Relaxed structures: I4/mcm Co2B(101) on P-4m2 AlInAs2(100) [zincblende (110)]

3 cells of Co2B(101) on 2 of AlInAs2(100), with [1-1-1] along [010]; the film is strained by +4.4% and −2.2% in the plane and −1.2% along its normal. The learned potential PET-MAD placed the film on the substrate, for up to three pairs of terminations. DFT then relaxed up to 6 Å on each side of the interface, with the rest of the substrate held and the rest of the film rigid, and the same atoms of each slab alone.

The interface (12 Al, 24 As, 21 B, 42 Co and 12 In atoms), relaxed in r2SCAN+rVV10:
111
Lattice="4.1398 0 0 0 11.7964 0 0 0 48" pbc="T T F"
As 2.068 4.077 6.75
As 2.068 9.975 6.75
In 4.138 5.458 7.404
In 4.138 11.357 7.404
Al 2.072 2.947 8.931
Al 2.072 8.846 8.931
As 0.001 1.599 8.996
As 0.001 7.498 8.996
As 2.074 4.267 11.053
In 0.004 5.884 11.091
As 2.074 10.165 11.053
In 0.004 11.782 11.091
As 0 1.601 13.137
Al 2.07 2.949 13.137
As 0 7.499 13.137
Al 2.07 8.847 13.137
In 0 0 15.207
As 2.07 4.297 15.207
In 0 5.898 15.207
As 2.07 10.195 15.207
As 0 1.601 17.277
Al 2.07 2.949 17.277
As 0 7.499 17.277
Al 2.07 8.847 17.277
In 0 0 19.346
As 2.07 4.297 19.346
In 0 5.898 19.346
As 2.07 10.195 19.346
As 0 1.601 21.416
Al 2.07 2.949 21.416
As 0 7.499 21.416
Al 2.07 8.847 21.416
In 0 0 23.486
As 2.07 4.297 23.486
In 0 5.898 23.486
As 2.07 10.195 23.486
Al 2.091 2.849 25.487
As 4.124 7.572 25.492
As 0.017 1.516 25.632
Al 2.045 8.897 25.587
As 2.157 4.334 27.431
In 0.09 5.905 27.453
As 2.005 10.089 27.738
In 4.077 11.705 27.759
Al 2.285 3.674 29.735
As 3.995 7.306 29.683
As 3.583 1.208 30.087
Al 2.15 9.171 30.083
Co 1.893 6.951 31.133
Co 0.425 3.027 31.209
Co 3.27 11.007 31.278
B 3.907 6.399 31.524
B 1.181 10.532 31.541
Co 1.366 0.77 31.612
B 2.454 2.644 31.633
Co 0.071 8.72 31.592
Co 2.699 4.683 31.799
Co 3.482 1.281 32.816
Co 0.713 5.206 32.792
Co 2.145 9.139 32.763
B 0.93 7.291 32.925
B 3.675 3.374 33.018
B 2.313 11.253 33.012
Co 3.001 6.848 33.309
Co 0.272 10.769 33.348
Co 1.569 2.904 33.387
Co 0.106 8.658 34.346
Co 1.467 0.804 34.382
Co 2.846 4.748 34.387
B 3.52 0.332 34.661
B 0.766 4.292 34.684
B 2.166 8.208 34.652
Co 3.741 2.43 34.919
Co 0.996 6.382 34.888
Co 2.376 10.291 34.897
Co 1.737 2.981 35.977
Co 3.117 6.913 35.977
Co 0.357 10.845 35.977
B 0.564 1.152 36.236
B 1.944 5.084 36.236
B 3.324 9.016 36.236
Co 2.601 0.647 36.495
Co 3.981 4.58 36.495
Co 1.221 8.512 36.495
Co 3.846 2.496 37.564
Co 1.086 6.428 37.564
Co 2.466 10.36 37.564
B 1.743 1.992 37.823
B 3.123 5.924 37.823
B 0.363 9.856 37.823
Co 0.57 0.163 38.082
Co 1.95 4.095 38.082
Co 3.33 8.027 38.082
Co 2.715 0.729 39.151
Co 4.095 4.661 39.151
Co 1.335 8.593 39.151
B 2.922 2.832 39.41
B 0.162 6.764 39.41
B 1.542 10.696 39.41
Co 0.82 2.327 39.669
Co 2.199 6.259 39.669
Co 3.579 10.191 39.669
Co 0.684 0.244 40.738
Co 2.064 4.176 40.738
Co 3.444 8.108 40.738
B 4.101 3.671 40.997
B 1.341 7.604 40.997
B 2.721 11.536 40.997
Co 2.928 1.842 41.256
Co 0.169 5.774 41.256
Co 1.548 9.707 41.256

The strained slab of I4/mcm Co2B(101) alone (21 B and 42 Co atoms), relaxed in r2SCAN+rVV10:
63
Lattice="4.1398 0 0 0 11.7964 0 0 0 23.04" pbc="T T F"
Co 0.501 3.022 6.547
Co 1.881 6.954 6.547
Co 3.261 10.886 6.547
B 2.582 2.625 6.819
B 3.962 6.557 6.819
B 1.202 10.489 6.819
Co 1.367 0.757 6.987
Co 2.746 4.689 6.987
Co 4.126 8.621 6.987
Co 3.469 1.263 8.045
Co 0.709 5.195 8.045
Co 2.089 9.127 8.045
B 3.678 3.37 8.304
B 0.918 7.302 8.304
B 2.298 11.234 8.304
Co 1.611 2.889 8.628
Co 2.991 6.821 8.628
Co 0.231 10.753 8.628
Co 1.447 0.797 9.664
Co 2.827 4.729 9.664
Co 0.067 8.661 9.664
B 3.499 0.327 9.935
B 0.74 4.259 9.935
B 2.12 8.191 9.935
Co 3.728 2.419 10.181
Co 0.968 6.351 10.181
Co 2.348 10.283 10.181
Co 1.716 2.978 11.261
Co 3.096 6.91 11.261
Co 0.336 10.842 11.261
B 0.543 1.149 11.52
B 1.923 5.081 11.52
B 3.303 9.013 11.52
Co 2.58 0.644 11.779
Co 3.96 4.576 11.779
Co 1.2 8.508 11.779
Co 3.825 2.493 12.848
Co 1.065 6.425 12.848
Co 2.445 10.357 12.848
B 1.722 1.988 13.107
B 3.102 5.921 13.107
B 0.342 9.853 13.107
Co 0.549 0.159 13.366
Co 1.929 4.092 13.366
Co 3.309 8.024 13.366
Co 2.694 0.725 14.435
Co 4.074 4.657 14.435
Co 1.314 8.59 14.435
B 2.901 2.828 14.694
B 0.141 6.761 14.694
B 1.521 10.693 14.694
Co 0.798 2.324 14.953
Co 2.178 6.256 14.953
Co 3.558 10.188 14.953
Co 0.663 0.24 16.022
Co 2.043 4.173 16.022
Co 3.423 8.105 16.022
B 4.08 3.668 16.281
B 1.32 7.601 16.281
B 2.7 11.533 16.281
Co 2.907 1.839 16.539
Co 0.147 5.771 16.539
Co 1.527 9.704 16.539

The interface (12 Al, 24 As, 21 B, 42 Co and 12 In atoms), relaxed in r2SCAN+rVV10:
111
Lattice="4.1398 0 0 0 11.7964 0 0 0 48" pbc="T T F"
As 4.136 1.471 6.614
As 4.136 7.369 6.614
Al 2.066 2.555 7.357
Al 2.066 8.454 7.357
In 0.002 0.035 8.845
In 0.002 5.933 8.845
As 2.07 4.321 9.024
As 2.07 10.22 9.024
As 0 1.577 11.011
As 0 7.475 11.011
Al 2.07 2.933 11.066
Al 2.07 8.831 11.066
In 0 0 13.109
As 2.07 4.297 13.109
In 0 5.898 13.109
As 2.07 10.195 13.109
As 0 1.601 15.179
Al 2.07 2.949 15.179
As 0 7.499 15.179
Al 2.07 8.847 15.179
In 0 0 17.249
As 2.07 4.297 17.249
In 0 5.898 17.249
As 2.07 10.195 17.249
As 0 1.601 19.319
Al 2.07 2.949 19.319
As 0 7.499 19.319
Al 2.07 8.847 19.319
In 0 0 21.389
As 2.07 4.297 21.389
In 0 5.898 21.389
As 2.07 10.195 21.389
As 0 1.601 23.459
Al 2.07 2.949 23.459
As 0 7.499 23.459
Al 2.07 8.847 23.459
As 2.047 4.391 25.438
In 4.114 5.957 25.545
In 4.131 11.673 25.476
As 2.059 10.08 25.625
As 0.058 1.611 27.418
Al 2.133 2.924 27.359
As 4.048 7.364 27.73
Al 1.964 8.742 27.781
As 2.277 3.896 29.683
In 3.603 1.206 29.917
In 0.341 5.918 29.912
As 1.833 9.51 30.227
Co 0.23 3.485 31.182
Co 2.801 11.266 31.445
Co 1.627 7.549 31.455
B 0.731 10.909 31.489
B 2.23 3.019 31.663
Co 3.818 9.094 31.734
Co 2.479 5.199 31.751
B 3.62 7.069 31.773
Co 1.131 1.137 31.857
Co 3.243 1.742 32.874
Co 0.443 5.665 32.912
B 3.394 3.822 33.031
Co 1.795 9.583 32.981
B 0.623 7.771 33.158
B 2.121 11.732 33.277
Co 1.31 3.376 33.418
Co 0.005 11.223 33.444
Co 2.719 7.29 33.537
Co 1.173 1.286 34.511
Co 2.564 5.168 34.49
Co 3.952 9.14 34.512
B 3.217 0.777 34.759
B 0.488 4.728 34.79
B 1.863 8.668 34.822
Co 3.464 2.888 35.003
Co 0.7 6.814 35.044
Co 2.082 10.755 35.069
Co 1.451 3.439 36.112
Co 2.831 7.372 36.112
Co 0.071 11.304 36.112
B 0.278 1.61 36.371
B 1.658 5.543 36.371
B 3.038 9.475 36.371
Co 2.315 1.106 36.63
Co 3.695 5.038 36.63
Co 0.935 8.97 36.63
Co 3.559 2.955 37.699
Co 0.8 6.887 37.699
Co 2.18 10.819 37.699
B 1.457 2.45 37.958
B 2.837 6.383 37.958
B 0.077 10.315 37.958
Co 0.284 0.621 38.217
Co 1.664 4.553 38.217
Co 3.044 8.486 38.217
Co 2.429 1.187 39.286
Co 3.809 5.119 39.286
Co 1.049 9.052 39.286
B 2.636 3.29 39.545
B 4.016 7.222 39.545
B 1.256 11.155 39.545
Co 0.533 2.786 39.803
Co 1.913 6.718 39.803
Co 3.293 10.65 39.803
Co 0.398 0.702 40.873
Co 1.778 4.635 40.873
Co 3.158 8.567 40.873
B 2.435 0.198 41.132
B 3.815 4.13 41.132
B 1.055 8.062 41.132
Co 2.642 2.301 41.39
Co 4.022 6.233 41.39
Co 1.262 10.165 41.39
